Relaxed structures: Pnnm FeP2(001) on P63/mmc WSe2(0001)

2 cells of FeP2(001) on 6 of WSe2(0001), with [010] along [1-100]; the film is strained by +1.7% and +0.6% in the plane and −0.7% along its normal. The learned potential PET-MAD placed the film on the substrate, for up to three pairs of terminations. DFT then relaxed up to 6 Å on each side of the interface, with the rest of the substrate held and the rest of the film rigid, and the same atoms of each slab alone.

The interface (34 Fe, 68 P, 48 Se and 24 W atoms), relaxed in r2SCAN+rVV10:
174
Lattice="0 5.7146 0 -9.8979 0 0 0 0 60.48" pbc="T T F"
Se -8.242 0.946 6.843
Se -4.942 0.946 6.843
Se -1.643 0.946 6.843
Se -9.892 3.803 6.843
Se -6.592 3.803 6.843
Se -3.293 3.803 6.843
W -9.894 1.898 8.507
W -6.595 1.898 8.507
W -3.296 1.898 8.507
W -8.245 4.755 8.507
W -4.945 4.755 8.507
W -1.646 4.755 8.507
Se -8.245 0.945 10.167
Se -4.945 0.945 10.167
Se -1.646 0.945 10.167
Se -9.894 3.803 10.167
Se -6.595 3.803 10.167
Se -3.296 3.803 10.167
Se -6.599 1.905 13.483
Se -3.299 1.905 13.483
Se 0 1.905 13.483
Se -8.248 4.762 13.483
Se -4.949 4.762 13.483
Se -1.65 4.762 13.483
W -8.248 0.952 15.149
W -4.949 0.952 15.149
W -1.65 0.952 15.149
W -6.599 3.81 15.149
W -3.299 3.81 15.149
W 0 3.81 15.149
Se -6.599 1.905 16.816
Se -3.299 1.905 16.816
Se 0 1.905 16.816
Se -8.248 4.762 16.816
Se -4.949 4.762 16.816
Se -1.65 4.762 16.816
Se -8.248 0.952 20.025
Se -4.949 0.952 20.025
Se -1.65 0.952 20.025
Se -6.599 3.81 20.025
Se -3.299 3.81 20.025
Se 0 3.81 20.025
W -6.599 1.905 21.691
W -3.299 1.905 21.691
W 0 1.905 21.691
W -8.248 4.762 21.691
W -4.949 4.762 21.691
W -1.65 4.762 21.691
Se -8.248 0.952 23.357
Se -4.949 0.952 23.357
Se -1.65 0.952 23.357
Se -6.599 3.81 23.357
Se -3.299 3.81 23.357
Se 0 3.81 23.357
Se -9.86 0.001 26.594
Se -6.573 0.017 26.642
Se -4.949 2.835 26.647
Se -1.626 2.839 26.561
Se -3.295 5.696 26.598
Se -8.2 2.853 26.654
W -1.622 4.725 28.231
W -6.575 1.891 28.349
W -3.252 1.904 28.258
W 0 1.921 28.259
W -4.937 4.742 28.285
W -8.222 4.774 28.289
Se -0.008 0.007 29.877
Se -3.246 5.703 29.878
Se -4.855 2.843 30.005
Se -8.275 2.893 30.001
Se -1.633 2.859 29.954
Se -6.573 5.693 29.992
Fe -8.992 2.89 32.354
Fe -4.142 2.914 32.364
P -8.219 0.793 32.525
P -3.308 0.869 32.521
P -9.829 4.938 32.527
P -4.913 5.002 32.535
P -5.731 2.161 33.629
P -0.767 2.157 33.574
P -7.401 3.642 33.619
P -2.47 3.649 33.579
Fe -6.569 0.047 33.74
Fe -1.614 0.043 33.678
Fe -9.05 2.902 35.049
P -8.21 0.801 35.074
P -3.249 0.806 35.065
Fe -4.084 2.905 35.051
P -9.883 5.001 35.07
P -4.922 5.007 35.072
Fe -6.566 0.046 36.398
Fe -1.617 0.046 36.379
P -5.717 2.16 36.384
P -0.772 2.162 36.379
P -7.416 3.646 36.382
P -2.464 3.647 36.379
P -8.195 0.792 37.749
P -3.246 0.792 37.749
P -9.881 5.016 37.749
P -4.933 5.016 37.749
Fe -9.043 2.905 37.752
Fe -4.094 2.905 37.752
Fe -6.564 0.043 39.095
Fe -1.615 0.043 39.095
P -5.724 2.155 39.098
P -0.775 2.155 39.098
P -7.41 3.646 39.098
P -2.461 3.646 39.098
P -8.195 0.792 40.442
P -3.246 0.792 40.442
Fe -9.043 2.905 40.445
Fe -4.094 2.905 40.445
P -9.881 5.016 40.442
P -4.933 5.016 40.442
Fe -6.564 0.043 41.788
Fe -1.615 0.043 41.788
P -5.724 2.155 41.791
P -0.775 2.155 41.791
P -7.41 3.646 41.791
P -2.461 3.646 41.791
P -8.195 0.792 43.135
P -3.246 0.792 43.135
Fe -9.043 2.905 43.138
Fe -4.094 2.905 43.138
P -9.881 5.016 43.135
P -4.933 5.016 43.135
Fe -6.564 0.043 44.481
Fe -1.615 0.043 44.481
P -5.724 2.155 44.484
P -0.775 2.155 44.484
P -7.41 3.646 44.484
P -2.461 3.646 44.484
P -8.195 0.792 45.828
P -3.246 0.792 45.828
Fe -9.043 2.905 45.831
Fe -4.094 2.905 45.831
P -9.881 5.016 45.828
P -4.933 5.016 45.828
Fe -6.564 0.043 47.174
Fe -1.615 0.043 47.174
P -5.724 2.155 47.177
P -0.775 2.155 47.177
P -7.41 3.646 47.177
P -2.461 3.646 47.177
P -8.195 0.792 48.521
P -3.246 0.792 48.521
Fe -9.043 2.905 48.524
Fe -4.094 2.905 48.524
P -9.881 5.016 48.52
P -4.933 5.016 48.52
Fe -6.564 0.046 49.854
Fe -1.615 0.046 49.854
P -5.725 2.162 49.856
P -0.776 2.162 49.856
P -7.407 3.645 49.856
P -2.458 3.645 49.856
P -8.201 0.8 51.181
P -3.252 0.8 51.181
Fe -9.04 2.905 51.161
Fe -4.091 2.905 51.161
P -9.876 5.01 51.182
P -4.927 5.01 51.182
Fe -6.561 0.05 52.553
Fe -1.612 0.05 52.553
P -5.726 2.154 52.584
P -0.777 2.154 52.584
P -7.402 3.662 52.585
P -2.454 3.662 52.585
P -8.247 0.859 53.749
P -3.298 0.859 53.749
Fe -9.04 2.909 53.745
Fe -4.091 2.909 53.745
P -9.832 4.957 53.757
P -4.883 4.957 53.757

The strained slab of Pnnm FeP2(001) alone (34 Fe and 68 P atoms), relaxed in r2SCAN+rVV10:
102
Lattice="0 5.7146 0 -9.8979 0 0 0 0 34.56" pbc="T T F"
P -8.249 0.841 6.549
P -3.3 0.841 6.55
P -9.811 4.965 6.549
P -4.862 4.965 6.549
Fe -9.031 2.903 6.576
Fe -4.082 2.903 6.576
Fe -6.556 0.045 7.813
Fe -1.607 0.045 7.813
P -5.698 2.15 7.809
P -0.749 2.15 7.809
P -7.414 3.655 7.809
P -2.466 3.656 7.809
P -8.184 0.795 9.186
P -3.235 0.795 9.186
Fe -9.03 2.903 9.214
Fe -4.082 2.903 9.214
P -9.875 5.01 9.186
P -4.926 5.01 9.186
Fe -6.555 0.045 10.535
Fe -1.606 0.045 10.535
P -5.711 2.155 10.544
P -0.762 2.155 10.544
P -7.401 3.65 10.543
P -2.452 3.65 10.543
P -8.184 0.79 11.894
P -3.235 0.79 11.894
Fe -9.032 2.903 11.896
Fe -4.083 2.903 11.896
P -9.87 5.015 11.893
P -4.921 5.015 11.893
Fe -6.553 0.041 13.24
Fe -1.604 0.041 13.24
P -5.712 2.154 13.243
P -0.763 2.154 13.243
P -7.399 3.644 13.243
P -2.45 3.644 13.243
P -8.184 0.79 14.587
P -3.235 0.79 14.587
Fe -9.032 2.903 14.589
Fe -4.083 2.903 14.589
P -9.87 5.015 14.586
P -4.921 5.015 14.586
Fe -6.553 0.041 15.933
Fe -1.604 0.041 15.933
P -5.712 2.154 15.936
P -0.763 2.154 15.936
P -7.399 3.644 15.936
P -2.45 3.644 15.936
P -8.184 0.79 17.28
P -3.235 0.79 17.28
Fe -9.032 2.903 17.282
Fe -4.083 2.903 17.282
P -9.87 5.015 17.279
P -4.921 5.015 17.279
Fe -6.553 0.041 18.626
Fe -1.604 0.041 18.626
P -5.712 2.154 18.629
P -0.763 2.154 18.629
P -7.399 3.644 18.629
P -2.45 3.644 18.629
P -8.184 0.79 19.973
P -3.235 0.79 19.973
Fe -9.032 2.903 19.975
Fe -4.083 2.903 19.975
P -9.87 5.015 19.972
P -4.921 5.015 19.972
Fe -6.553 0.041 21.319
Fe -1.604 0.041 21.319
P -5.712 2.154 21.322
P -0.763 2.154 21.322
P -7.399 3.644 21.322
P -2.45 3.644 21.322
P -8.184 0.79 22.666
P -3.235 0.79 22.666
Fe -9.032 2.903 22.668
Fe -4.083 2.903 22.668
P -9.87 5.015 22.665
P -4.921 5.015 22.665
Fe -6.553 0.045 23.999
Fe -1.604 0.045 23.999
P -5.714 2.161 24.001
P -0.765 2.161 24.001
P -7.396 3.644 24.001
P -2.447 3.644 24.001
P -8.19 0.798 25.325
P -3.241 0.798 25.325
Fe -9.029 2.904 25.306
Fe -4.08 2.904 25.306
P -9.864 5.008 25.327
P -4.916 5.008 25.327
Fe -6.55 0.049 26.698
Fe -1.601 0.049 26.698
P -5.715 2.153 26.729
P -0.766 2.153 26.729
P -7.391 3.661 26.73
P -2.442 3.661 26.73
P -8.235 0.858 27.894
P -3.286 0.858 27.894
Fe -9.028 2.907 27.89
Fe -4.08 2.907 27.89
P -9.82 4.956 27.901
P -4.872 4.956 27.901
